Relaxed structures: P-3m1 SrMg2As2(10-11) on I-42d ZnSnAs2(110)

4 cells of SrMg2As2(10-11) on 3 of ZnSnAs2(110), with [11-2-3] along [1-10]; the film is strained by +3.2% and −3.8% in the plane and +0.3% along its normal. The learned potential PET-MAD placed the film on the substrate, for up to three pairs of terminations. DFT then relaxed up to 6 Å on each side of the interface, with the rest of the substrate held and the rest of the film rigid, and the same atoms of each slab alone.

The interface (114 As, 48 Mg, 33 Sn, 24 Sr and 33 Zn atoms), relaxed in r2SCAN+rVV10:
252
Lattice="4.7749 6.7572 0 -16.7311 6.7572 0 0 0 56" pbc="T T F"
As -14.127 7.546 7.095
As -6.959 7.546 7.095
As 0.21 7.546 7.095
As -9.48 4.075 7.15
As -2.312 4.075 7.15
As -11.874 10.832 7.15
Zn -4.495 3.09 7.814
Sn -9.187 6.585 7.779
Sn -2.019 6.585 7.779
Zn -14.058 9.847 7.814
Zn -6.889 9.847 7.814
Sn -11.581 13.342 7.779
As -5.923 4.325 9.33
As 1.245 4.325 9.33
Zn -13.225 6.801 9.277
Zn -6.056 6.801 9.277
Zn 1.112 6.801 9.277
As -8.317 11.082 9.33
Sn -1.184 3.351 9.402
Sn -10.746 10.108 9.402
Sn -3.578 10.108 9.402
As -1.298 0.737 9.536
As -10.86 7.495 9.536
As -3.691 7.495 9.536
As -14.387 7.519 11.365
As -7.218 7.519 11.365
As -0.049 7.519 11.365
Sn -4.774 3.385 11.487
Zn -9.554 6.745 11.505
Zn -2.385 6.745 11.505
Sn -14.337 10.142 11.487
Sn -7.168 10.142 11.487
Zn -11.947 13.503 11.505
As -9.488 4.293 11.592
As -2.319 4.293 11.592
As -11.882 11.051 11.592
As -1.139 0.924 13.453
As -10.701 7.681 13.453
As -3.533 7.681 13.453
Zn -8.366 3.379 13.55
Zn -1.197 3.379 13.55
As -6.033 4.144 13.647
As 1.136 4.144 13.647
Sn -13.147 6.757 13.55
Sn -5.978 6.757 13.55
Sn 1.191 6.757 13.55
Zn -10.759 10.136 13.55
As -8.426 10.901 13.647
As -9.617 4.144 15.521
As -2.448 4.144 15.521
As -12.011 10.901 15.521
Sn 0 0 15.618
Zn -4.781 3.379 15.618
Zn 2.387 3.379 15.618
Sn -9.562 6.757 15.618
Sn -2.394 6.757 15.618
Zn -7.175 10.136 15.618
As -14.286 7.681 15.716
As -7.117 7.681 15.716
As 0.052 7.681 15.716
As -5.92 4.303 17.59
As 1.248 4.303 17.59
As -8.314 11.06 17.59
Sn -8.366 3.379 17.687
Sn -1.197 3.379 17.687
Zn -13.147 6.757 17.687
Zn -5.978 6.757 17.687
Zn 1.191 6.757 17.687
Sn -10.759 10.136 17.687
As -1.252 0.765 17.784
As -10.814 7.522 17.784
As -3.645 7.522 17.784
As -14.398 7.522 19.658
As -7.229 7.522 19.658
As -0.061 7.522 19.658
Zn 0 0 19.756
Sn -4.781 3.379 19.756
Sn 2.387 3.379 19.756
Zn -9.562 6.757 19.756
Zn -2.394 6.757 19.756
Sn -7.175 10.136 19.756
As -9.505 4.303 19.853
As -2.336 4.303 19.853
As -11.898 11.06 19.853
As -1.139 0.924 21.727
As -10.701 7.681 21.727
As -3.533 7.681 21.727
Zn -8.366 3.379 21.824
Zn -1.197 3.379 21.824
Sn -13.147 6.757 21.824
Sn -5.978 6.757 21.824
Sn 1.191 6.757 21.824
Zn -10.759 10.136 21.824
As -6.033 4.144 21.921
As 1.136 4.144 21.921
As -8.426 10.901 21.921
As -12.087 10.896 23.728
As -9.618 4.066 23.804
As -2.45 4.102 23.784
Sn -9.559 6.678 23.848
Zn -4.772 3.302 23.862
Sn -2.382 6.718 23.859
Sn 4.701 6.747 23.926
Zn -7.193 10.11 23.91
Zn 2.324 3.396 23.954
As -14.358 7.697 23.965
As -7.132 7.659 23.973
As 0.077 7.602 24.091
As -5.842 4.239 25.833
Sn -10.846 10.014 25.83
As -8.429 11.03 25.839
Zn -13.277 6.706 25.891
Zn -6.025 6.686 25.925
As -10.916 7.425 25.949
Sn -8.301 3.369 25.972
Sn -1.277 3.393 26.025
As -3.675 7.481 26.007
As -1.35 0.744 26.145
As 1.222 4.204 26.064
Zn 1.094 6.67 26.248
Zn -2.124 6.475 27.536
Zn -9.309 6.616 27.534
Zn -11.695 13.192 27.623
As -7.131 7.499 27.925
Sn -7.198 10.087 27.961
As -11.967 10.799 28.046
As -9.5 4.269 28.115
As -14.228 7.114 28.072
Sn -14.4 9.655 28.111
Sn -4.966 3.767 28.278
As -2.289 4.142 28.327
As -0.151 7.705 28.273
Mg -10.63 9.978 30.164
Mg -6.275 7.929 30.298
Mg -2.319 6.514 30.365
Mg 2.148 5.149 30.468
As 0.341 7.031 30.722
As -8.019 10.309 30.654
Sr -1.617 1.728 30.838
As -3.851 8.527 31.032
As 1.301 2.84 31.122
Sr -9.914 4.814 31.14
Sr -14.059 6.574 31.095
As -12.155 12.231 31.061
Sr -5.936 3.239 31.305
As -11.302 7.832 31.471
As -3.038 4.383 31.652
As -7.187 6.02 31.72
Mg -0.501 4.741 32.149
Mg -8.795 8.066 32.193
Mg -12.89 9.872 32.218
Mg -4.659 6.383 32.411
Mg -3.744 9.068 33.625
Mg -7.895 10.838 33.604
Mg -12.105 12.559 33.631
Mg 0.488 7.535 33.651
As -1.776 1.07 34.317
As -10.163 4.38 34.335
As -14.326 6.098 34.332
As -5.976 2.698 34.387
Sr 1.066 2.268 34.582
Sr -11.495 7.351 34.575
Sr -3.133 3.969 34.67
Sr -7.347 5.649 34.69
As -0.267 5.25 34.764
As -8.679 8.643 34.839
As -12.879 10.296 34.871
As -4.503 6.896 34.99
Mg 2.212 5.56 35.612
Mg -1.971 7.249 35.612
Mg -6.153 8.939 35.612
Mg -10.336 10.628 35.612
Mg -1.65 1.448 37.005
Mg -5.833 3.137 37.005
Mg -10.016 4.827 37.005
Mg -14.199 6.516 37.005
As 0.874 1.78 37.758
As -3.309 3.469 37.758
As -7.491 5.158 37.758
As -11.674 6.848 37.758
Sr -0.485 4.725 38.007
Sr -4.668 6.414 38.007
Sr -8.851 8.104 38.007
Sr -13.034 9.793 38.007
As 2.34 5.983 38.255
As -1.843 7.672 38.255
As -6.025 9.361 38.255
As -10.208 11.051 38.255
Mg 0.685 8.003 39.009
Mg -3.498 9.692 39.009
Mg -7.68 11.382 39.009
Mg -11.863 13.071 39.009
Mg 1.005 2.202 40.402
Mg -3.178 3.891 40.402
Mg -7.36 5.58 40.402
Mg -11.543 7.269 40.402
As -0.653 4.223 41.155
As -4.836 5.912 41.155
As -9.019 7.601 41.155
As -13.201 9.29 41.155
Sr 2.17 5.479 41.404
Sr -2.013 7.168 41.404
Sr -6.195 8.857 41.404
Sr -10.378 10.546 41.404
As -3.962 1.668 41.652
As -8.145 3.358 41.652
As -12.327 5.047 41.652
As -16.51 6.736 41.652
Mg -1.434 1.999 42.406
Mg -5.617 3.689 42.406
Mg -9.8 5.378 42.406
Mg -13.983 7.067 42.406
Mg -0.522 4.645 43.799
Mg -4.705 6.334 43.799
Mg -8.888 8.023 43.799
Mg -13.07 9.712 43.799
As 2.008 4.981 44.505
As -2.175 6.671 44.505
As -6.358 8.36 44.505
As -10.541 10.049 44.505
Sr 0.65 7.925 44.78
Sr -3.533 9.614 44.78
Sr -7.715 11.303 44.78
Sr -11.898 12.992 44.78
As -1.299 2.427 45.075
As -5.482 4.116 45.075
As -9.665 5.806 45.075
As -13.847 7.495 45.075
Mg 1.232 2.78 45.813
Mg -2.951 4.469 45.813
Mg -7.133 6.158 45.813
Mg -11.316 7.848 45.813
Mg 2.165 5.476 47.11
Mg -2.018 7.165 47.11
Mg -6.2 8.855 47.11
Mg -10.383 10.544 47.11
As 0.492 7.467 47.918
As -3.691 9.156 47.918
As -7.873 10.846 47.918
As -12.056 12.535 47.918
Sr -1.48 1.898 48.201
Sr -5.663 3.587 48.201
Sr -9.846 5.276 48.201
Sr -14.029 6.966 48.201
As 1.338 3.203 48.474
As -2.845 4.892 48.474
As -7.028 6.582 48.474
As -11.211 8.271 48.474
Mg -0.308 5.228 48.86
Mg -4.49 6.917 48.86
Mg -8.673 8.606 48.86
Mg -12.856 10.296 48.86

The strained slab of P-3m1 SrMg2As2(10-11) alone (48 As, 48 Mg and 24 Sr atoms), relaxed in r2SCAN+rVV10:
120
Lattice="4.7749 6.7572 0 -16.7311 6.7572 0 0 0 32" pbc="T T F"
Mg 1.93 4.909 6.845
Mg -2.253 6.598 6.845
Mg -6.436 8.287 6.845
Mg -10.618 9.977 6.845
As 0.285 6.933 7.232
As -3.898 8.623 7.232
As -8.081 10.312 7.232
As -12.263 12.001 7.232
Sr -1.671 1.481 7.505
Sr -5.854 3.171 7.505
Sr -10.037 4.86 7.505
Sr -14.22 6.549 7.505
As 1.131 2.669 7.787
As -3.052 4.358 7.787
As -7.235 6.048 7.787
As -11.417 7.737 7.787
Mg -0.542 4.66 8.595
Mg -4.725 6.35 8.595
Mg -8.908 8.039 8.595
Mg -13.09 9.729 8.595
Mg 0.392 7.356 9.893
Mg -3.791 9.046 9.893
Mg -7.974 10.735 9.893
Mg -12.157 12.424 9.893
As -1.852 0.952 10.631
As -6.035 2.641 10.631
As -10.218 4.33 10.631
As -14.401 6.019 10.631
Sr 0.972 2.213 10.925
Sr -3.21 3.902 10.925
Sr -7.393 5.592 10.925
Sr -11.576 7.281 10.925
As -0.384 5.154 11.201
As -4.567 6.843 11.201
As -8.75 8.533 11.201
As -12.933 10.222 11.201
Mg 2.146 5.491 11.907
Mg -2.037 7.181 11.907
Mg -6.219 8.87 11.907
Mg -10.402 10.559 11.907
Mg -1.717 1.379 13.3
Mg -5.899 3.069 13.3
Mg -10.082 4.758 13.3
Mg -14.265 6.447 13.3
As 0.808 1.711 14.054
As -3.375 3.4 14.054
As -7.558 5.09 14.054
As -11.74 6.779 14.054
Sr -0.552 4.656 14.302
Sr -4.734 6.346 14.302
Sr -8.917 8.035 14.302
Sr -13.1 9.724 14.302
As 2.274 5.914 14.551
As -1.909 7.603 14.551
As -6.091 9.293 14.551
As -10.274 10.982 14.551
Mg 0.619 7.934 15.304
Mg -3.564 9.624 15.304
Mg -7.747 11.313 15.304
Mg -11.929 13.002 15.304
Mg 0.939 2.133 16.697
Mg -3.244 3.822 16.697
Mg -7.427 5.511 16.697
Mg -11.609 7.201 16.697
As -0.719 4.154 17.451
As -4.902 5.843 17.451
As -9.085 7.532 17.451
As -13.268 9.222 17.451
Sr 2.104 5.41 17.699
Sr -2.079 7.099 17.699
Sr -6.262 8.789 17.699
Sr -10.444 10.478 17.699
As 0.747 8.357 17.948
As -3.436 10.046 17.948
As -7.619 11.736 17.948
As -11.801 13.425 17.948
Mg -1.5 1.931 18.701
Mg -5.683 3.62 18.701
Mg -9.866 5.309 18.701
Mg -14.049 6.998 18.701
Mg -0.588 4.576 20.094
Mg -4.771 6.265 20.094
Mg -8.954 7.954 20.094
Mg -13.136 9.644 20.094
As 1.942 4.913 20.8
As -2.241 6.602 20.8
As -6.424 8.291 20.8
As -10.607 9.981 20.8
Sr 0.584 7.856 21.075
Sr -3.599 9.545 21.075
Sr -7.781 11.234 21.075
Sr -11.964 12.924 21.075
As -1.365 2.358 21.37
As -5.548 4.048 21.37
As -9.731 5.737 21.37
As -13.913 7.426 21.37
Mg 1.166 2.711 22.108
Mg -3.017 4.4 22.108
Mg -7.2 6.09 22.108
Mg -11.382 7.779 22.108
Mg 2.099 5.407 23.406
Mg -2.084 7.097 23.406
Mg -6.267 8.786 23.406
Mg -10.449 10.475 23.406
As 0.426 7.399 24.213
As -3.757 9.088 24.213
As -7.94 10.777 24.213
As -12.122 12.466 24.213
Sr -1.546 1.829 24.497
Sr -5.729 3.518 24.497
Sr -9.912 5.208 24.497
Sr -14.095 6.897 24.497
As 1.272 3.134 24.769
As -2.911 4.824 24.769
As -7.094 6.513 24.769
As -11.277 8.202 24.769
Mg -0.374 5.159 25.155
Mg -4.556 6.848 25.155
Mg -8.739 8.538 25.155
Mg -12.922 10.227 25.155
